Relaxed point defects in AgGaTeS (Cc)

Each is one defect in a periodic cell, named by the atoms that it adds and removes. Nearby atoms may have rearranged, and its site needn't be the most stable one. Unless it was free, the lattice is the bulk crystal's, which may come from another functional.

V in place of one Ga atom (Ag12Ga11S12Te12V, charge -1, atomic moments summing to 2.5 μB), relaxed in r2SCAN+rVV10:
48
Lattice="4.0274 8.545 -5.5661 -4.0274 8.545 5.5661 8.7504 -4.2725 5.5772" pbc="T T T"
Te 4.374 7.5 -4.124
V 2.546 12.038 -2.882
Ga 6.577 7.621 -2.739
S 2.213 5.215 -1.463
Te 6.623 5.368 -1.437
Te 2.38 9.772 -1.43
S 6.425 9.405 -1.29
S 2.073 13.69 -1.256
Ga 0.414 5.219 -0.047
Ag 4.264 5.568 -0.008
Ga 4.496 9.451 0.008
Ga 8.778 5.28 0.056
Ga 0.271 13.825 0.097
S 0.397 3.368 1.253
Te 4.615 3.16 1.402
S 8.638 3.391 1.41
Te 0.333 7.406 1.378
S 4.368 7.634 1.445
Te 4.631 11.676 1.383
S 0.123 11.926 1.418
Te 8.886 7.379 1.537
Ag 6.497 -1.29 2.827
Ag 10.713 3.11 2.839
Ga 6.812 3.311 2.811
Ag -2.014 7.141 2.832
Ag 6.447 7.221 2.801
Ga 2.511 7.578 2.806
Ag 2.228 11.479 2.756
Ga -1.702 11.864 2.797
Ga 6.793 11.852 2.824
Ag 2.275 2.943 2.884
Te -1.656 9.626 4.13
Te 6.889 1.121 4.218
S 6.621 5.134 4.23
Te 2.564 5.392 4.228
S 2.357 9.414 4.211
Te 6.852 9.652 4.203
S 6.594 13.691 4.213
Ag 8.692 -2.984 5.526
Ga 4.778 5.191 5.618
Ag 0.139 5.584 5.605
Ag 8.761 5.567 5.553
Ga 0.504 9.49 5.591
Ag 4.454 9.85 5.565
Ag 4.505 1.195 5.681
S 4.633 3.366 7.02
Te 4.847 7.422 6.97
S 0.378 7.676 7.013

V in place of one Ga atom (Ag12Ga11S12Te12V, charge +1, atomic moments summing to 1 μB), loosely relaxed in r2SCAN+rVV10:
48
Lattice="4.0274 8.545 -5.5661 -4.0274 8.545 5.5661 8.7504 -4.2725 5.5772" pbc="T T T"
Te 4.371 7.454 -4.125
Ga 6.593 7.589 -2.743
V 2.405 11.92 -2.726
S 2.182 5.135 -1.372
Te 6.637 5.387 -1.37
Te 2.428 9.662 -1.436
S 6.446 9.42 -1.336
S 2.091 13.672 -1.321
Ga 8.815 5.197 0.034
Ga 0.32 5.284 -0.043
Ag 4.253 5.572 0.017
Ga 4.602 9.484 0.045
Ag -0.012 1.348 0.067
Ga 0.234 13.788 0.086
Te 4.583 3.137 1.376
S 0.139 3.466 1.43
Te 8.972 7.42 1.442
Te 0.377 7.458 1.377
S 4.404 7.653 1.429
Te 4.609 11.694 1.417
S 0.127 11.906 1.413
S 8.63 3.389 1.455
Ag 6.471 -1.343 2.777
Ag 2.215 2.944 2.809
Ag 10.703 2.932 2.801
Ga 6.756 3.327 2.804
Ag -1.975 7.22 2.815
Ag 6.51 7.298 2.8
Ga 2.561 7.605 2.821
Ag 2.205 11.518 2.802
Ga -1.731 11.832 2.79
Ga 6.823 11.901 2.802
Te 6.86 1.098 4.159
S 6.647 5.172 4.182
Te 2.605 5.385 4.171
S 2.371 9.436 4.216
Te -1.689 9.642 4.195
Te 6.848 9.692 4.189
S 6.66 13.708 4.248
Ag 8.764 5.559 5.543
Ag 4.503 1.291 5.59
Ga 4.802 5.218 5.582
Ag 0.202 5.53 5.56
Ga 0.52 9.463 5.59
Ag 4.458 9.854 5.592
S 4.658 3.391 7.002
Te 4.836 7.426 6.951
S 0.36 7.624 6.977
